Relaxed structures: amorphous AlErO3 on GaN

The learned potential PET-MAD made the insulator by melting and quenching. DFT then relaxed each cell, the stacks only partly.

A periodic stack with two interfaces, and hydrogen caps where the channel is cut (Al23Er23Ga120H18N120O78), relaxed in r2SCAN:
382
Lattice="9.5674 5.5237 0 -9.5674 5.5237 0 0 0 46.9214" pbc="T T T"
Ga -1.66 2.739 0.016
Ga 6.303 5.553 0.039
Ga 1.531 8.262 0.036
Ga -0.031 5.506 0.087
Ga 3.133 5.476 0.054
Ga 4.755 8.248 0.168
N -6.417 7.321 0.534
N -1.635 10.097 0.506
N -0.062 1.79 0.638
N -1.66 4.606 0.58
N -3.226 7.344 0.606
N 3.119 7.325 0.638
N 1.572 10.11 0.633
N -4.813 4.603 0.665
N 1.551 4.558 0.687
N 4.736 4.584 0.681
N 6.353 7.348 0.747
N -0.061 7.357 0.66
Ga -1.596 10.119 2.536
Ga -0.01 1.832 2.583
Ga -7.974 4.607 2.585
Ga -4.784 4.617 2.598
Ga -1.613 4.605 2.568
Ga 1.59 4.596 2.616
Ga 4.779 4.6 2.609
Ga -6.382 7.358 2.55
Ga -3.189 7.361 2.561
Ga -0.013 7.369 2.597
Ga 3.174 7.357 2.607
Ga 6.382 7.361 2.645
N 0 0 3.237
N -4.784 2.762 3.237
N -1.595 2.762 3.237
N 1.595 2.762 3.237
N 4.784 2.762 3.237
N -6.378 5.524 3.237
N -3.189 5.524 3.237
N 0 5.524 3.237
N 3.189 5.524 3.237
N 6.378 5.524 3.237
N -1.595 8.286 3.237
N 1.595 8.286 3.237
Ga 0 0 5.194
Ga -4.784 2.762 5.194
Ga -1.595 2.762 5.194
Ga 1.595 2.762 5.194
Ga 4.784 2.762 5.194
Ga -6.378 5.524 5.194
Ga -3.189 5.524 5.194
Ga 0 5.524 5.194
Ga 3.189 5.524 5.194
Ga 6.378 5.524 5.194
Ga -1.595 8.286 5.194
Ga 1.595 8.286 5.194
N -3.189 1.841 5.835
N 0 1.841 5.835
N 3.189 1.841 5.835
N -7.973 4.603 5.835
N -4.784 4.603 5.835
N -1.595 4.603 5.835
N 1.595 4.603 5.835
N 4.784 4.603 5.835
N 7.973 4.603 5.835
N -3.189 7.365 5.835
N 0 7.365 5.835
N 3.189 7.365 5.835
Ga -3.189 1.841 7.791
Ga 0 1.841 7.791
Ga 3.189 1.841 7.791
Ga -7.973 4.603 7.791
Ga -4.784 4.603 7.791
Ga -1.595 4.603 7.791
Ga 1.595 4.603 7.791
Ga 4.784 4.603 7.791
Ga 7.973 4.603 7.791
Ga -3.189 7.365 7.791
Ga 0 7.365 7.791
Ga 3.189 7.365 7.791
N 0 0 8.432
N -4.784 2.762 8.432
N -1.595 2.762 8.432
N 1.595 2.762 8.432
N 4.784 2.762 8.432
N -6.378 5.524 8.432
N -3.189 5.524 8.432
N 0 5.524 8.432
N 3.189 5.524 8.432
N 6.378 5.524 8.432
N -1.595 8.286 8.432
N 1.595 8.286 8.432
Ga 0 0 10.389
Ga -4.784 2.762 10.389
Ga -1.595 2.762 10.389
Ga 1.595 2.762 10.389
Ga 4.784 2.762 10.389
Ga -6.378 5.524 10.389
Ga -3.189 5.524 10.389
Ga 0 5.524 10.389
Ga 3.189 5.524 10.389
Ga 6.378 5.524 10.389
Ga -1.595 8.286 10.389
Ga 1.595 8.286 10.389
N -3.189 1.841 11.029
N 0 1.841 11.029
N 3.189 1.841 11.029
N -7.973 4.603 11.029
N -4.784 4.603 11.029
N -1.595 4.603 11.029
N 1.595 4.603 11.029
N 4.784 4.603 11.029
N 7.973 4.603 11.029
N -3.189 7.365 11.029
N 0 7.365 11.029
N 3.189 7.365 11.029
H -3.189 1.841 12.049
H 0 1.841 12.049
H 3.189 1.841 12.049
H -7.973 4.603 12.049
H -1.595 4.603 12.049
H 4.784 4.603 12.049
H -3.189 7.365 12.049
H 0 7.365 12.049
H 3.189 7.365 12.049
H -3.189 1.841 16.009
H 0 1.841 16.009
H 3.189 1.841 16.009
H -7.973 4.603 16.009
H -1.595 4.603 16.009
H 4.784 4.603 16.009
H -3.189 7.365 16.009
H 0 7.365 16.009
H 3.189 7.365 16.009
N -3.189 1.841 17.029
N 0 1.841 17.029
N 3.189 1.841 17.029
N -7.973 4.603 17.029
N -4.784 4.603 17.029
N -1.595 4.603 17.029
N 1.595 4.603 17.029
N 4.784 4.603 17.029
N 7.973 4.603 17.029
N -3.189 7.365 17.029
N 0 7.365 17.029
N 3.189 7.365 17.029
Ga 0 0 17.669
Ga -4.784 2.762 17.669
Ga -1.595 2.762 17.669
Ga 1.595 2.762 17.669
Ga 4.784 2.762 17.669
Ga -6.378 5.524 17.669
Ga -3.189 5.524 17.669
Ga 0 5.524 17.669
Ga 3.189 5.524 17.669
Ga 6.378 5.524 17.669
Ga -1.595 8.286 17.669
Ga 1.595 8.286 17.669
N 0 0 19.626
N -4.784 2.762 19.626
N -1.595 2.762 19.626
N 1.595 2.762 19.626
N 4.784 2.762 19.626
N -6.378 5.524 19.626
N -3.189 5.524 19.626
N 0 5.524 19.626
N 3.189 5.524 19.626
N 6.378 5.524 19.626
N -1.595 8.286 19.626
N 1.595 8.286 19.626
Ga -3.189 1.841 20.266
Ga 0 1.841 20.266
Ga 3.189 1.841 20.266
Ga -7.973 4.603 20.266
Ga -4.784 4.603 20.266
Ga -1.595 4.603 20.266
Ga 1.595 4.603 20.266
Ga 4.784 4.603 20.266
Ga 7.973 4.603 20.266
Ga -3.189 7.365 20.266
Ga 0 7.365 20.266
Ga 3.189 7.365 20.266
N -3.189 1.841 22.223
N 0 1.841 22.223
N 3.189 1.841 22.223
N -7.973 4.603 22.223
N -4.784 4.603 22.223
N -1.595 4.603 22.223
N 1.595 4.603 22.223
N 4.784 4.603 22.223
N 7.973 4.603 22.223
N -3.189 7.365 22.223
N 0 7.365 22.223
N 3.189 7.365 22.223
Ga 0 0 22.863
Ga -4.784 2.762 22.863
Ga -1.595 2.762 22.863
Ga 1.595 2.762 22.863
Ga 4.784 2.762 22.863
Ga -6.378 5.524 22.863
Ga -3.189 5.524 22.863
Ga 0 5.524 22.863
Ga 3.189 5.524 22.863
Ga 6.378 5.524 22.863
Ga -1.595 8.286 22.863
Ga 1.595 8.286 22.863
N 0 0 24.82
N -4.784 2.762 24.82
N -1.595 2.762 24.82
N 1.595 2.762 24.82
N 4.784 2.762 24.82
N -6.378 5.524 24.82
N -3.189 5.524 24.82
N 0 5.524 24.82
N 3.189 5.524 24.82
N 6.378 5.524 24.82
N -1.595 8.286 24.82
N 1.595 8.286 24.82
Ga -1.59 4.603 25.439
Ga -3.182 7.372 25.449
Ga 0.021 1.845 25.453
Ga -3.189 1.851 25.484
Ga -7.962 4.597 25.498
Ga -4.794 4.602 25.486
Ga 1.596 4.601 25.46
Ga 4.8 4.608 25.479
Ga 7.974 4.607 25.469
Ga -6.375 7.358 25.487
Ga 0.009 7.381 25.483
Ga 3.182 7.379 25.487
N -3.141 1.901 27.442
N 0.118 1.873 27.388
N -4.783 4.617 27.445
N -1.56 4.618 27.365
N 1.627 4.633 27.407
N 8.008 4.635 27.416
N -6.32 7.375 27.45
N -3.146 7.392 27.387
N 0.031 7.424 27.431
N 3.192 7.404 27.439
N -7.925 4.61 27.451
N 4.866 4.638 27.458
Ga 0.051 0.029 28.006
Ga -1.48 2.792 27.994
Ga -3.161 5.523 27.964
Ga 0.012 5.569 28.01
Ga 3.227 5.564 27.989
Ga -4.717 8.293 28.023
Ga -4.769 2.785 28.121
Ga 1.685 2.828 28.099
Ga 6.476 5.594 28.111
Ga -1.563 8.321 28.068
Ga -6.35 5.536 28.176
Ga 1.609 8.321 28.203
O -0.056 0.143 29.838
O -1.038 2.805 29.791
O 3.338 5.413 29.835
O -0.058 5.613 29.811
O -3.074 5.694 29.775
O 4.577 8.218 29.942
O -1.786 8.363 29.928
O 2.166 2.907 29.972
O -6.524 5.498 30.031
O 6.696 5.948 29.957
O -4.593 8.275 29.972
O 1.5 8.347 30.082
Al -3.118 7.311 30.493
Al 3.602 3.775 30.593
Al -1.638 1.454 30.79
Er 1.491 1.118 31.021
Er -1.525 4.624 31.06
Er 1.39 6.316 31.225
Er 4.944 6.431 31.156
Er -0.358 9.486 31.295
Er -6.235 3.73 31.376
O -2.583 2.749 31.729
O 4.007 4.565 32.084
O -2.629 6.655 32.055
O -0.841 0.643 32.156
O 0.332 4.655 32.335
O 3.147 7.24 32.291
O -8.029 4.656 32.383
O 0.104 7.586 32.442
O 1.894 1.674 33.072
Al -1.567 7.472 33.125
O -1.682 9.228 33.195
O -4.604 3.856 33.344
O 5.882 6.524 33.284
Al -3.215 2.739 33.376
Er 0.95 3.448 33.923
Al -7.943 5.654 33.853
Er 3.775 5.797 33.952
Er 7.747 5.6 34.102
O -1.876 3.044 34.561
O 2.881 3.867 34.603
O -1.164 6.777 34.657
Er 0.756 7.968 34.655
O 0.248 0.451 34.939
O -6.943 4.539 34.938
Al -5.202 3.953 35.026
O 1.95 6.354 35.115
O 4.657 7.783 35.54
O 5.088 4.975 35.555
Er -1.904 5.111 35.731
Al 3.944 3.688 35.984
O 0.235 4.301 35.964
O -4.289 5.083 36.038
O 7.289 6.261 36.369
Al 5.498 6.496 36.398
O 0.299 8.844 36.492
Er -0.716 2.255 36.581
Al 1.599 5.382 36.569
O -5.211 7.729 36.732
Er -8.102 5.06 36.838
O 2.898 4.379 37.232
O 1.157 1.622 37.34
Al -4.162 6.463 37.251
O -2.41 6.231 37.392
O 1.609 6.441 37.958
O -1.608 3.481 38.101
O 5.206 6.237 38.096
Er 2.424 2.787 38.61
Er 7.107 5.276 38.599
Er 0.237 7.984 38.632
O -1.842 8.794 38.825
O 1.468 9.848 38.792
O -4.409 6.451 39.012
O -0.86 0.981 39.32
Er -2.481 5.283 39.384
Er 3.456 6.256 39.356
Al -0.966 2.721 39.613
O -0.697 6.235 39.847
O 0.668 3.279 39.923
O -6.848 6.7 40.114
O 2.946 4.376 40.239
Er -8.761 5.53 40.465
Al -5.223 6.069 40.547
O -4.482 4.506 40.639
O 1.91 7.243 40.562
Al -1.934 8.711 40.61
O 6.798 4.761 40.706
O -2.104 3.37 40.77
O -0.192 9.069 40.864
Er 0.831 5.32 40.966
O 5.114 7.009 40.997
Al -3.769 3.101 41.368
O -2.564 7.538 41.683
Er 2.599 2.683 41.794
Al 1.075 8.219 41.758
Al 5.97 5.711 41.883
O 0.931 1.36 42.198
O -5.244 6.869 42.187
O 1.745 9.598 42.6
O 1.378 4.203 42.794
O 4.972 4.558 42.808
O 0.401 6.96 42.762
O 7.08 6.628 42.981
O -3.963 3.376 43.12
Er -3.56 7.424 43.47
Er -0.343 1.677 43.784
Al -3.357 1.982 44.304
Al 1.611 9.939 44.285
Al -4.764 4.324 44.391
Al -0.012 7.235 44.402
Al 1.469 4.517 44.467
Al 4.679 4.697 44.484
O -6.385 4.95 44.979
O -9.217 5.508 44.98
O -3.691 5.61 44.968
O -1.588 7.816 44.956
O -1.877 2.548 45.138
O 1.143 2.907 45.12
O 4.956 3.068 45.094
O 3.046 5.126 45.099
O 1.211 8.377 45.11
O 0.288 5.649 45.17
O 5.798 5.869 45.193
O -4.678 2.806 45.294
Ga -3.263 5.53 46.804
Ga -1.653 8.225 46.782
Ga -0.008 11.017 46.844
Ga 1.511 2.718 46.914
Ga 4.763 2.756 46.899
Ga -6.394 5.451 46.861

A periodic stack with two interfaces, and hydrogen caps where the channel is cut (Al23Er23Ga120H18N120O78), relaxed in r2SCAN:
382
Lattice="9.5674 5.5237 0 -9.5674 5.5237 0 0 0 46.1467" pbc="T T T"
Ga -1.565 2.805 0.046
Ga -6.376 5.549 0.037
Ga 4.823 2.808 0.069
Ga 6.406 5.524 0.107
Ga 9.544 5.519 0.064
Ga -1.577 8.273 0.088
N -4.745 4.579 0.505
N 3.19 7.355 0.543
N 3.214 1.87 0.647
N 1.584 4.603 0.626
N -1.574 4.661 0.641
N 4.771 4.653 0.641
N 0.058 7.371 0.578
N 1.6 10.121 0.63
N -0.025 1.809 0.693
N -3.177 7.349 0.654
N 6.369 7.368 0.663
N -1.594 10.099 0.702
Ga -4.768 4.594 2.531
Ga 3.189 7.366 2.53
Ga -3.195 1.849 2.59
Ga -0.005 1.838 2.611
Ga 3.187 1.848 2.592
Ga -1.591 4.619 2.578
Ga 1.59 4.607 2.57
Ga 4.774 4.616 2.597
Ga -3.188 7.355 2.596
Ga 0.021 7.361 2.554
Ga -1.593 10.124 2.632
Ga 1.594 10.117 2.58
N 0 0 3.237
N -4.784 2.762 3.237
N -1.595 2.762 3.237
N 1.595 2.762 3.237
N 4.784 2.762 3.237
N -6.378 5.524 3.237
N -3.189 5.524 3.237
N 0 5.524 3.237
N 3.189 5.524 3.237
N 6.378 5.524 3.237
N -1.595 8.286 3.237
N 1.595 8.286 3.237
Ga 0 0 5.194
Ga -4.784 2.762 5.194
Ga -1.595 2.762 5.194
Ga 1.595 2.762 5.194
Ga 4.784 2.762 5.194
Ga -6.378 5.524 5.194
Ga -3.189 5.524 5.194
Ga 0 5.524 5.194
Ga 3.189 5.524 5.194
Ga 6.378 5.524 5.194
Ga -1.595 8.286 5.194
Ga 1.595 8.286 5.194
N -3.189 1.841 5.835
N 0 1.841 5.835
N 3.189 1.841 5.835
N -7.973 4.603 5.835
N -4.784 4.603 5.835
N -1.595 4.603 5.835
N 1.595 4.603 5.835
N 4.784 4.603 5.835
N 7.973 4.603 5.835
N -3.189 7.365 5.835
N 0 7.365 5.835
N 3.189 7.365 5.835
Ga -3.189 1.841 7.791
Ga 0 1.841 7.791
Ga 3.189 1.841 7.791
Ga -7.973 4.603 7.791
Ga -4.784 4.603 7.791
Ga -1.595 4.603 7.791
Ga 1.595 4.603 7.791
Ga 4.784 4.603 7.791
Ga 7.973 4.603 7.791
Ga -3.189 7.365 7.791
Ga 0 7.365 7.791
Ga 3.189 7.365 7.791
N 0 0 8.432
N -4.784 2.762 8.432
N -1.595 2.762 8.432
N 1.595 2.762 8.432
N 4.784 2.762 8.432
N -6.378 5.524 8.432
N -3.189 5.524 8.432
N 0 5.524 8.432
N 3.189 5.524 8.432
N 6.378 5.524 8.432
N -1.595 8.286 8.432
N 1.595 8.286 8.432
Ga 0 0 10.389
Ga -4.784 2.762 10.389
Ga -1.595 2.762 10.389
Ga 1.595 2.762 10.389
Ga 4.784 2.762 10.389
Ga -6.378 5.524 10.389
Ga -3.189 5.524 10.389
Ga 0 5.524 10.389
Ga 3.189 5.524 10.389
Ga 6.378 5.524 10.389
Ga -1.595 8.286 10.389
Ga 1.595 8.286 10.389
N -3.189 1.841 11.029
N 0 1.841 11.029
N 3.189 1.841 11.029
N -7.973 4.603 11.029
N -4.784 4.603 11.029
N -1.595 4.603 11.029
N 1.595 4.603 11.029
N 4.784 4.603 11.029
N 7.973 4.603 11.029
N -3.189 7.365 11.029
N 0 7.365 11.029
N 3.189 7.365 11.029
H -3.189 1.841 12.049
H 0 1.841 12.049
H 3.189 1.841 12.049
H -7.973 4.603 12.049
H -1.595 4.603 12.049
H 4.784 4.603 12.049
H -3.189 7.365 12.049
H 0 7.365 12.049
H 3.189 7.365 12.049
H -3.189 1.841 16.009
H 0 1.841 16.009
H 3.189 1.841 16.009
H -7.973 4.603 16.009
H -1.595 4.603 16.009
H 4.784 4.603 16.009
H -3.189 7.365 16.009
H 0 7.365 16.009
H 3.189 7.365 16.009
N -3.189 1.841 17.029
N 0 1.841 17.029
N 3.189 1.841 17.029
N -7.973 4.603 17.029
N -4.784 4.603 17.029
N -1.595 4.603 17.029
N 1.595 4.603 17.029
N 4.784 4.603 17.029
N 7.973 4.603 17.029
N -3.189 7.365 17.029
N 0 7.365 17.029
N 3.189 7.365 17.029
Ga 0 0 17.669
Ga -4.784 2.762 17.669
Ga -1.595 2.762 17.669
Ga 1.595 2.762 17.669
Ga 4.784 2.762 17.669
Ga -6.378 5.524 17.669
Ga -3.189 5.524 17.669
Ga 0 5.524 17.669
Ga 3.189 5.524 17.669
Ga 6.378 5.524 17.669
Ga -1.595 8.286 17.669
Ga 1.595 8.286 17.669
N 0 0 19.626
N -4.784 2.762 19.626
N -1.595 2.762 19.626
N 1.595 2.762 19.626
N 4.784 2.762 19.626
N -6.378 5.524 19.626
N -3.189 5.524 19.626
N 0 5.524 19.626
N 3.189 5.524 19.626
N 6.378 5.524 19.626
N -1.595 8.286 19.626
N 1.595 8.286 19.626
Ga -3.189 1.841 20.266
Ga 0 1.841 20.266
Ga 3.189 1.841 20.266
Ga -7.973 4.603 20.266
Ga -4.784 4.603 20.266
Ga -1.595 4.603 20.266
Ga 1.595 4.603 20.266
Ga 4.784 4.603 20.266
Ga 7.973 4.603 20.266
Ga -3.189 7.365 20.266
Ga 0 7.365 20.266
Ga 3.189 7.365 20.266
N -3.189 1.841 22.223
N 0 1.841 22.223
N 3.189 1.841 22.223
N -7.973 4.603 22.223
N -4.784 4.603 22.223
N -1.595 4.603 22.223
N 1.595 4.603 22.223
N 4.784 4.603 22.223
N 7.973 4.603 22.223
N -3.189 7.365 22.223
N 0 7.365 22.223
N 3.189 7.365 22.223
Ga 0 0 22.863
Ga -4.784 2.762 22.863
Ga -1.595 2.762 22.863
Ga 1.595 2.762 22.863
Ga 4.784 2.762 22.863
Ga -6.378 5.524 22.863
Ga -3.189 5.524 22.863
Ga 0 5.524 22.863
Ga 3.189 5.524 22.863
Ga 6.378 5.524 22.863
Ga -1.595 8.286 22.863
Ga 1.595 8.286 22.863
N 0 0 24.82
N -4.784 2.762 24.82
N -1.595 2.762 24.82
N 1.595 2.762 24.82
N 4.784 2.762 24.82
N -6.378 5.524 24.82
N -3.189 5.524 24.82
N 0 5.524 24.82
N 3.189 5.524 24.82
N 6.378 5.524 24.82
N -1.595 8.286 24.82
N 1.595 8.286 24.82
Ga 4.773 4.596 25.437
Ga 0.011 7.367 25.429
Ga -1.593 10.126 25.445
Ga -3.175 1.841 25.471
Ga 0.007 1.837 25.482
Ga -7.983 4.613 25.494
Ga -4.785 4.61 25.515
Ga -1.611 4.614 25.462
Ga 1.606 4.598 25.457
Ga -6.382 7.358 25.489
Ga -3.2 7.353 25.47
Ga 3.198 7.371 25.496
N -3.097 1.814 27.444
N 0.03 1.834 27.442
N 1.615 4.599 27.393
N 4.748 4.578 27.356
N -1.625 4.662 27.413
N -3.205 7.341 27.424
N 0.037 7.369 27.383
N -1.621 10.082 27.395
N -4.805 4.614 27.483
N -6.385 7.333 27.46
N 3.218 7.407 27.478
N 1.523 10.154 27.475
Ga 0.021 5.521 27.932
Ga 6.324 5.462 27.939
Ga -1.596 8.223 27.924
Ga -1.5 2.858 28.038
Ga -4.79 8.269 28.049
Ga -4.701 2.765 28.123
Ga 1.621 2.771 28.099
Ga -6.424 5.5 28.137
Ga 3.191 5.538 28.107
Ga 1.606 8.315 28.052
Ga -3.221 5.535 28.244
Ga 9.469 5.541 28.154
O -4.04 2.821 29.816
O 0.185 5.632 29.801
O 4.696 2.835 29.893
O 1.612 2.951 29.947
O -1.105 3.123 29.893
O 6.212 5.156 29.872
O 3.434 5.525 29.875
O 8.804 5.534 29.934
O -1.415 8.158 29.85
O -6.719 5.446 30.005
O -3.281 5.691 30.047
O 1.303 8.412 29.952
Al 0.06 7.26 30.497
Al -1.847 9.782 30.481
Er -2.473 1.643 30.62
Al 0.317 3.983 30.594
Al 4.575 4.473 30.609
Al 2.117 9.661 31.015
Er 3.172 1.835 31.23
Er -4.226 4.235 31.528
Er -2.805 7.049 31.808
O 3.404 8.82 31.801
O -2.599 9.362 31.957
O -0.379 7.002 32.148
O 4.05 3.968 32.219
O 0.597 4.273 32.293
O -4.836 6.4 32.3
O -3.19 2.274 32.394
O 1.191 10.214 32.389
O -2.567 5.11 32.709
Al 0.115 5.701 33.236
O 2.3 1.752 33.294
Er 2.603 8.159 33.731
Er 2.417 3.932 33.823
Al -7.9 5.643 33.782
Er 6.111 4.216 33.893
Al -3.31 2.096 34.132
O 1.686 6.08 34.053
O -2.978 7.492 34.212
O -6.435 4.861 34.393
Al -2.529 5.092 34.447
O 4.558 7.873 34.467
Er -5.211 6.809 34.557
O -0.764 5.34 34.733
O 6.844 6.102 34.739
O -2.305 3.346 34.822
O -1.454 9.509 34.826
O 4.23 3.646 34.999
O -8.947 5.804 35.209
O -3.901 5.368 35.523
O 1.047 3.373 35.572
Al -1.972 8.067 35.647
Al -0.746 3.571 35.712
Al 8.358 5.605 35.673
O 1.97 8.286 35.834
Er -5.302 3.811 36.085
Al 1.108 1.678 36.35
O -0.839 1.838 36.413
O -6.578 7.081 36.402
Er 1.047 6.462 36.496
O -0.819 7.306 36.729
O -3.201 8.476 36.858
O -1.252 4.347 37.192
Er 4.274 3.528 37.318
O -1.219 10.292 37.297
O 5.206 7.972 37.5
Er 0.918 9.628 37.527
O -6.36 4.5 37.922
O 1.205 0.909 37.996
Er -2.285 2.584 38.093
Al -6.526 6.278 38.192
Al -2.393 9.335 38.225
O 1.666 7.553 38.341
Er -1.865 5.937 38.454
O -5.198 7.389 38.562
O 2.761 4.33 38.842
O 5.753 4.543 38.968
Er 3.652 8.062 38.985
O 0.048 5.716 39.273
O -2.797 4.278 39.481
O -1.833 8.093 39.45
O -1.62 1.263 39.598
O 0.454 9.769 39.584
Al 1.382 4.761 39.919
O -6.825 6.217 40.063
Er 0.419 0.827 40.174
Er 0.539 7.69 40.321
Er 3.621 2.81 40.401
O 4.926 7.597 40.649
O 1.102 3.208 40.757
Er 6.311 5.843 40.768
O 2.536 8.579 40.923
Al -6.764 4.801 41.153
Al -2.408 8.177 41.166
O 1.808 5.884 41.316
Er -3.413 3.67 41.384
O -4.053 7.713 41.427
O -5.159 4.862 41.894
O -1.246 7.041 41.883
O -2.002 9.768 41.924
O -2.513 1.857 42.145
O -8.168 5.293 42.079
O 4.689 5.317 42.148
O 3.2 2.981 42.534
Er 3.365 7.085 42.515
Er 1.209 4.064 42.931
Er -4.969 6.69 43.181
Al 4.19 4.186 43.364
Al -1.433 6.669 43.596
Al -1.59 9.96 43.642
Al -7.994 4.773 43.724
Al -2.932 1.756 43.806
O -3.025 5.96 44.138
O 4.931 7.753 44.146
O 1.898 8.567 44.12
O 3.006 5.281 44.178
O -0.115 5.649 44.185
O -1.531 8.315 44.345
O 1.173 2.727 44.418
O 5.015 3.035 44.399
O 6.796 5.57 44.386
O -6.581 5.663 44.355
O -0.071 10.639 44.352
O -1.908 2.963 44.455
Ga -3.135 5.53 46.02
Ga 4.8 8.227 45.989
Ga 1.635 8.302 45.977
Ga 1.562 2.731 46.14
Ga 0.02 5.512 46.059
Ga 3.148 5.502 46.068
